Relaxed structures from a DFT study of the fcc Ir(111) / 1 atomic plane of rock-salt TiN(001) / fcc Ir(111) junction

They can include metastable forms and reference structures, such as a clean host or a free molecule. Learned potentials proposed many of the starting structures, and made any amorphous part.

The stack (Ir157N11Ti11), relaxed in r2SCAN under constraints:
179
Lattice="9.6897 0 0 2.9572 10.4357 0 0 0 36" pbc="T T F"
Ir 4.089 0.236 6.5
Ir 6.696 0.888 6.5
Ir 9.303 1.54 6.5
Ir 2.221 2.192 6.5
Ir 4.828 2.844 6.5
Ir 7.435 3.497 6.5
Ir 10.043 4.149 6.5
Ir 2.96 4.801 6.5
Ir 5.568 5.453 6.5
Ir 8.175 6.106 6.5
Ir 10.782 6.758 6.5
Ir 3.7 7.41 6.5
Ir 6.307 8.062 6.5
Ir 8.914 8.715 6.5
Ir 11.521 9.367 6.5
Ir 4.439 10.019 6.5
Ir 8.19 0.449 8.727
Ir 1.107 1.102 8.727
Ir 3.715 1.754 8.727
Ir 6.322 2.406 8.727
Ir 8.929 3.058 8.727
Ir 1.847 3.71 8.727
Ir 4.454 4.363 8.727
Ir 7.061 5.015 8.727
Ir 9.669 5.667 8.727
Ir 2.586 6.319 8.727
Ir 5.193 6.972 8.727
Ir 7.801 7.624 8.727
Ir 10.408 8.276 8.727
Ir 3.325 8.928 8.727
Ir 5.933 9.581 8.727
Ir 8.54 10.233 8.727
Ir 9.69 0.018 10.933
Ir 2.609 0.676 10.942
Ir 5.215 1.326 10.944
Ir 7.82 1.975 10.947
Ir 10.425 2.624 10.947
Ir 3.341 3.271 10.945
Ir 5.952 3.924 10.94
Ir 8.562 4.571 10.95
Ir 11.165 5.222 10.941
Ir 4.079 5.876 10.927
Ir 6.691 6.531 10.92
Ir 9.295 7.183 10.913
Ir 11.899 7.833 10.918
Ir 4.818 8.49 10.917
Ir 7.428 9.146 10.924
Ir 10.039 9.799 10.929
Ir 5.582 5.45 13.14
Ir 8.193 6.096 13.149
Ir 3.695 7.394 13.143
Ir 6.305 8.032 13.122
Ir 8.92 8.686 13.122
Ir 11.539 9.348 13.126
Ir 4.462 10.003 13.128
Ir 4.104 0.227 13.155
Ir 6.701 0.886 13.167
Ir 9.3 1.538 13.172
Ir 2.221 2.195 13.185
Ir 4.831 2.839 13.205
Ir 7.447 3.492 13.23
Ir 10.043 4.15 13.212
Ir 2.97 4.802 13.157
Ir 10.781 6.744 13.154
Ir 8.187 0.417 15.338
Ir 1.097 1.084 15.347
Ir 5.914 9.548 15.323
Ir 8.526 10.191 15.321
Ir 1.854 3.725 15.406
Ir 4.443 4.394 15.375
Ir 7.052 5.069 15.384
Ir 2.583 6.333 15.416
Ir 5.181 6.954 15.399
Ir 7.783 7.601 15.38
Ir 10.408 8.279 15.357
Ir 3.325 8.941 15.363
Ir 3.663 1.716 15.474
Ir 6.297 2.38 15.455
Ir 8.946 3.069 15.532
Ir 9.665 5.711 15.535
N 3.101 1.503 17.477
N 6.004 2.399 17.506
N 8.918 3.326 17.622
Ti 9.012 8.098 17.642
Ti 4.882 0.48 17.73
Ti 7.88 1.408 17.744
Ti 11.769 9.054 17.652
Ti 4.911 10.026 17.716
Ti 1.12 2.373 17.774
Ti 3.979 3.316 17.778
Ti 6.851 4.149 17.785
Ti 3.198 6.23 17.845
Ti 6.074 7.23 17.783
Ti 9.934 5.222 18.034
N 9.738 9.985 18.018
N 9.66 0.468 18.052
N 6.854 9.112 18.05
N 2.161 4.33 18.173
N 4.124 8.105 18.204
N 5.068 5.211 18.256
N 10.991 7.203 18.296
N 8.055 6.344 18.523
Ir 8.965 0.359 20.044
Ir 9.301 10.107 20.029
Ir 1.838 0.984 20.144
Ir 4.449 1.675 20.118
Ir 7.068 2.346 20.145
Ir 9.626 2.969 20.138
Ir 2.526 3.58 20.072
Ir 5.19 4.292 20.077
Ir 7.839 4.991 20.118
Ir 11.096 8.052 20.145
Ir 4.045 8.771 20.112
Ir 6.677 9.466 20.059
Ir 8.464 7.474 20.213
Ir 3.308 0.585 22.323
Ir 5.911 1.234 22.317
Ir 8.511 1.883 22.334
Ir 1.425 2.567 22.305
Ir 4.03 3.24 22.288
Ir 6.643 3.884 22.303
Ir 9.267 4.525 22.327
Ir 2.164 5.164 22.293
Ir 4.778 5.814 22.298
Ir 10.004 7.091 22.332
Ir 2.91 7.726 22.27
Ir 5.499 8.388 22.268
Ir 8.114 9.064 22.292
Ir 10.737 9.71 22.29
Ir 3.65 10.361 22.325
Ir 7.365 6.459 22.366
Ir 4.786 0.161 24.541
Ir 7.39 0.812 24.542
Ir 9.993 1.463 24.549
Ir 2.914 2.114 24.535
Ir 5.527 2.76 24.539
Ir 8.141 3.414 24.54
Ir 10.752 4.066 24.535
Ir 3.662 4.721 24.533
Ir 6.266 5.368 24.54
Ir 11.488 6.67 24.535
Ir 4.398 7.32 24.522
Ir 7.002 7.982 24.535
Ir 9.618 8.631 24.539
Ir 12.224 9.28 24.527
Ir 5.138 9.934 24.531
Ir 8.883 6.02 24.55
Ir 8.894 0.364 26.743
Ir 1.811 1.016 26.743
Ir 4.418 1.668 26.743
Ir 7.026 2.321 26.743
Ir 9.633 2.973 26.743
Ir 2.55 3.625 26.743
Ir 5.158 4.277 26.743
Ir 7.765 4.93 26.743
Ir 10.372 5.582 26.743
Ir 3.29 6.234 26.743
Ir 5.897 6.886 26.743
Ir 8.504 7.538 26.743
Ir 11.112 8.191 26.743
Ir 4.029 8.843 26.743
Ir 6.636 9.495 26.743
Ir 9.244 10.147 26.743
Ir 3.305 0.578 28.97
Ir 5.912 1.23 28.97
Ir 8.519 1.882 28.97
Ir 1.437 2.534 28.97
Ir 4.044 3.187 28.97
Ir 6.651 3.839 28.97
Ir 9.259 4.491 28.97
Ir 2.176 5.143 28.97
Ir 4.784 5.796 28.97
Ir 7.391 6.448 28.97
Ir 9.998 7.1 28.97
Ir 2.916 7.752 28.97
Ir 5.523 8.404 28.97
Ir 8.13 9.057 28.97
Ir 10.737 9.709 28.97
Ir 3.655 10.361 28.97

One of the parted halves (Ir80N11Ti11), relaxed in r2SCAN with the first 32 atoms held:
102
Lattice="9.6897 0 0 2.9572 10.4357 0 0 0 36" pbc="T T F"
Ir 4.089 0.236 6.5
Ir 6.696 0.888 6.5
Ir 9.303 1.54 6.5
Ir 2.221 2.192 6.5
Ir 4.828 2.844 6.5
Ir 7.435 3.497 6.5
Ir 10.043 4.149 6.5
Ir 2.96 4.801 6.5
Ir 5.568 5.453 6.5
Ir 8.175 6.106 6.5
Ir 10.782 6.758 6.5
Ir 3.7 7.41 6.5
Ir 6.307 8.062 6.5
Ir 8.914 8.715 6.5
Ir 11.521 9.367 6.5
Ir 4.439 10.019 6.5
Ir 8.19 0.449 8.727
Ir 1.107 1.102 8.727
Ir 3.715 1.754 8.727
Ir 6.322 2.406 8.727
Ir 8.929 3.058 8.727
Ir 1.847 3.71 8.727
Ir 4.454 4.363 8.727
Ir 7.061 5.015 8.727
Ir 9.669 5.667 8.727
Ir 2.586 6.319 8.727
Ir 5.193 6.972 8.727
Ir 7.801 7.624 8.727
Ir 10.408 8.276 8.727
Ir 3.325 8.928 8.727
Ir 5.933 9.581 8.727
Ir 8.54 10.233 8.727
Ir 10.422 2.612 10.94
Ir 3.335 3.26 10.929
Ir 5.943 3.909 10.919
Ir 8.552 4.553 10.917
Ir 11.159 5.215 10.92
Ir 4.077 5.875 10.919
Ir 6.686 6.538 10.914
Ir 9.296 7.196 10.906
Ir 11.905 7.853 10.901
Ir 4.825 8.508 10.911
Ir 7.431 9.157 10.936
Ir 9.688 0.014 10.963
Ir 2.604 0.665 10.971
Ir 5.205 1.314 10.966
Ir 7.812 1.96 10.952
Ir 10.034 9.796 10.954
Ir 7.424 3.48 13.15
Ir 2.972 4.766 13.144
Ir 5.577 5.438 13.106
Ir 8.194 6.089 13.067
Ir 10.799 6.749 13.074
Ir 3.708 7.415 13.085
Ir 6.308 8.066 13.107
Ir 6.708 0.862 13.178
Ir 9.314 1.536 13.199
Ir 2.215 2.193 13.212
Ir 4.806 2.846 13.182
Ir 10.041 4.113 13.167
Ir 8.92 8.7 13.18
Ir 11.534 9.325 13.216
Ir 4.102 0.217 13.256
Ir 4.452 9.991 13.258
Ir 9.658 5.659 15.233
Ir 2.599 6.321 15.21
Ir 5.211 6.986 15.241
Ir 7.076 5.027 15.304
Ir 7.798 7.609 15.306
Ir 8.191 0.462 15.369
Ir 1.099 1.145 15.426
Ir 3.73 1.823 15.427
Ir 6.327 2.456 15.364
Ir 10.386 8.187 15.527
Ir 4.471 4.436 15.617
Ir 3.33 8.909 15.618
Ir 5.97 9.617 15.626
Ir 8.607 10.253 15.617
Ir 8.872 3.059 15.657
Ir 1.819 3.729 15.675
Ti 2.33 6.281 17.525
Ti 7.292 1.56 17.648
Ti 6.15 4.196 17.641
Ti 8.903 5.336 17.558
Ti 5.561 7.343 17.582
Ti 8.415 8.307 17.61
Ti 4.298 0.706 17.733
N 4.401 5.206 17.683
N 10.256 7.429 17.686
N 3.442 8.316 17.719
Ti 11.353 9.353 17.653
Ti 4.41 10.242 17.739
Ti 10.276 2.439 17.774
Ti 3.401 3.323 17.76
N 8.302 3.429 17.762
N 1.544 4.35 17.755
N 6.29 9.233 17.76
N 9.154 10.183 17.766
N 7.34 6.422 18.082
N 9.202 0.643 18.21
N 5.357 2.485 18.19
N 2.423 1.559 18.263

One of the parted halves (Ir80), relaxed in r2SCAN with the first 32 atoms held:
80
Lattice="9.6897 0 0 2.9572 10.4357 0 0 0 36" pbc="T T F"
Ir 0.357 0.593 26.934
Ir 2.964 1.245 26.934
Ir 5.571 1.897 26.934
Ir 8.178 2.549 26.934
Ir 1.096 3.202 26.934
Ir 3.703 3.854 26.934
Ir 6.31 4.506 26.934
Ir 8.918 5.158 26.934
Ir 1.835 5.811 26.934
Ir 4.442 6.463 26.934
Ir 7.05 7.115 26.934
Ir 9.657 7.767 26.934
Ir 2.575 8.42 26.934
Ir 5.182 9.072 26.934
Ir 7.789 9.724 26.934
Ir 10.396 10.376 26.934
Ir 1.85 0.154 29.162
Ir 4.458 0.807 29.162
Ir 7.065 1.459 29.162
Ir 9.672 2.111 29.162
Ir 2.59 2.763 29.162
Ir 5.197 3.415 29.162
Ir 7.804 4.068 29.162
Ir 10.411 4.72 29.162
Ir 3.329 5.372 29.162
Ir 5.936 6.024 29.162
Ir 8.543 6.677 29.162
Ir 11.151 7.329 29.162
Ir 4.068 7.981 29.162
Ir 6.676 8.633 29.162
Ir 9.283 9.286 29.162
Ir 11.89 9.938 29.162
Ir 0.355 0.599 20.315
Ir 2.962 1.251 20.315
Ir 5.57 1.904 20.315
Ir 8.177 2.556 20.315
Ir 1.095 3.208 20.316
Ir 3.702 3.86 20.316
Ir 6.309 4.512 20.315
Ir 8.916 5.165 20.315
Ir 1.833 5.817 20.315
Ir 4.44 6.469 20.315
Ir 7.048 7.121 20.316
Ir 9.655 7.774 20.315
Ir 2.573 8.426 20.315
Ir 5.18 9.078 20.315
Ir 7.787 9.73 20.315
Ir 10.395 10.382 20.315
Ir 1.849 0.161 22.496
Ir 4.456 0.813 22.495
Ir 7.064 1.466 22.496
Ir 9.671 2.118 22.496
Ir 2.589 2.77 22.497
Ir 5.196 3.422 22.496
Ir 7.803 4.075 22.496
Ir 10.41 4.727 22.496
Ir 3.328 5.379 22.496
Ir 5.935 6.031 22.496
Ir 8.542 6.684 22.496
Ir 11.149 7.336 22.496
Ir 4.067 7.988 22.496
Ir 6.674 8.64 22.496
Ir 9.281 9.292 22.496
Ir 11.888 9.945 22.496
Ir 5.947 0.377 24.719
Ir 8.555 1.029 24.72
Ir 1.472 1.681 24.72
Ir 4.08 2.334 24.719
Ir 6.687 2.986 24.72
Ir 9.294 3.638 24.719
Ir 2.212 4.29 24.719
Ir 4.819 4.943 24.719
Ir 7.426 5.595 24.719
Ir 10.034 6.247 24.72
Ir 2.951 6.9 24.72
Ir 5.558 7.552 24.72
Ir 8.166 8.204 24.719
Ir 10.773 8.856 24.72
Ir 3.69 9.508 24.719
Ir 6.297 10.16 24.719
